Relaxed structures: P42/mnm MgF2(100) on Pnma GeSe(100)

5 cells of MgF2(100) on 4 of GeSe(100), with [010] along [001]; the film is strained by +0.1% and −0.3% in the plane and +0.2% along its normal. The learned potential PET-MAD placed the film on the substrate, for up to three pairs of terminations. DFT then relaxed up to 6 Å on each side of the interface, with the rest of the substrate held and the rest of the film rigid, and the same atoms of each slab alone.

The strained slab of P42/mnm MgF2(100) alone (80 F and 40 Mg atoms), relaxed in r2SCAN+rVV10:
120
Lattice="0 4.5711 0 -15.1417 0 0 0 0 32" pbc="T T F"
F -12.442 0.36 6.936
F -9.414 0.36 6.936
F -6.385 0.36 6.936
F -3.357 0.36 6.936
F -0.329 0.36 6.936
Mg -13.956 4.309 7.893
Mg -10.928 4.309 7.893
Mg -7.9 4.308 7.893
Mg -4.871 4.308 7.893
Mg -1.843 4.309 7.893
F -12.442 3.233 8.735
F -9.414 3.233 8.735
F -6.385 3.233 8.735
F -3.357 3.233 8.735
F -0.329 3.233 8.735
F -13.956 1.007 9.365
F -10.928 1.007 9.365
F -7.9 1.007 9.365
F -4.871 1.007 9.365
F -1.843 1.007 9.365
Mg -12.442 1.961 10.228
Mg -9.414 1.961 10.228
Mg -6.386 1.96 10.228
Mg -3.357 1.961 10.228
Mg -0.329 1.961 10.228
F -13.956 2.892 11.12
F -10.928 2.892 11.12
F -7.9 2.892 11.12
F -4.871 2.892 11.12
F -1.843 2.892 11.12
F -12.442 0.602 11.654
F -9.414 0.602 11.654
F -6.386 0.602 11.654
F -3.357 0.602 11.654
F -0.329 0.602 11.654
Mg -13.956 4.253 12.55
Mg -10.928 4.253 12.55
Mg -7.9 4.253 12.55
Mg -4.871 4.253 12.55
Mg -1.843 4.253 12.55
F -12.442 3.351 13.457
F -9.414 3.351 13.457
F -6.386 3.351 13.457
F -3.357 3.351 13.457
F -0.329 3.351 13.457
F -13.956 1.065 13.942
F -10.928 1.065 13.942
F -7.9 1.065 13.942
F -4.871 1.065 13.942
F -1.843 1.065 13.942
Mg -12.442 1.967 14.849
Mg -9.414 1.967 14.849
Mg -6.386 1.967 14.849
Mg -3.357 1.967 14.849
Mg -0.329 1.967 14.849
F -13.956 2.869 15.756
F -10.928 2.869 15.756
F -7.9 2.869 15.756
F -4.871 2.869 15.756
F -1.843 2.869 15.756
F -12.442 0.583 16.241
F -9.414 0.583 16.241
F -6.386 0.583 16.241
F -3.357 0.583 16.241
F -0.329 0.583 16.241
Mg -13.956 4.253 17.148
Mg -10.928 4.253 17.148
Mg -7.9 4.253 17.148
Mg -4.871 4.253 17.148
Mg -1.843 4.253 17.148
F -12.442 3.351 18.054
F -9.414 3.351 18.054
F -6.386 3.351 18.054
F -3.357 3.351 18.054
F -0.329 3.351 18.054
F -13.956 1.065 18.539
F -10.928 1.065 18.539
F -7.9 1.065 18.539
F -4.871 1.065 18.539
F -1.843 1.065 18.539
Mg -12.442 1.967 19.446
Mg -9.414 1.967 19.446
Mg -6.386 1.967 19.446
Mg -3.357 1.967 19.446
Mg -0.329 1.967 19.446
F -13.956 2.884 20.346
F -10.928 2.884 20.346
F -7.9 2.884 20.346
F -4.871 2.884 20.346
F -1.843 2.884 20.346
F -12.442 0.607 20.872
F -9.414 0.607 20.872
F -6.386 0.607 20.872
F -3.357 0.607 20.872
F -0.329 0.607 20.872
Mg -13.957 4.249 21.76
Mg -10.929 4.249 21.76
Mg -7.901 4.249 21.76
Mg -4.872 4.249 21.76
Mg -1.844 4.249 21.76
F -12.443 3.299 22.636
F -9.415 3.299 22.636
F -6.386 3.299 22.636
F -3.358 3.299 22.636
F -0.329 3.299 22.636
F -13.957 0.953 23.256
F -10.928 0.953 23.256
F -7.9 0.953 23.256
F -4.872 0.953 23.256
F -1.843 0.953 23.256
Mg -12.443 2.023 24.102
Mg -9.415 2.023 24.102
Mg -6.386 2.023 24.102
Mg -3.358 2.023 24.102
Mg -0.33 2.023 24.102
F -13.957 2.624 25.082
F -10.929 2.624 25.082
F -7.901 2.624 25.082
F -4.872 2.624 25.082
F -1.844 2.624 25.082
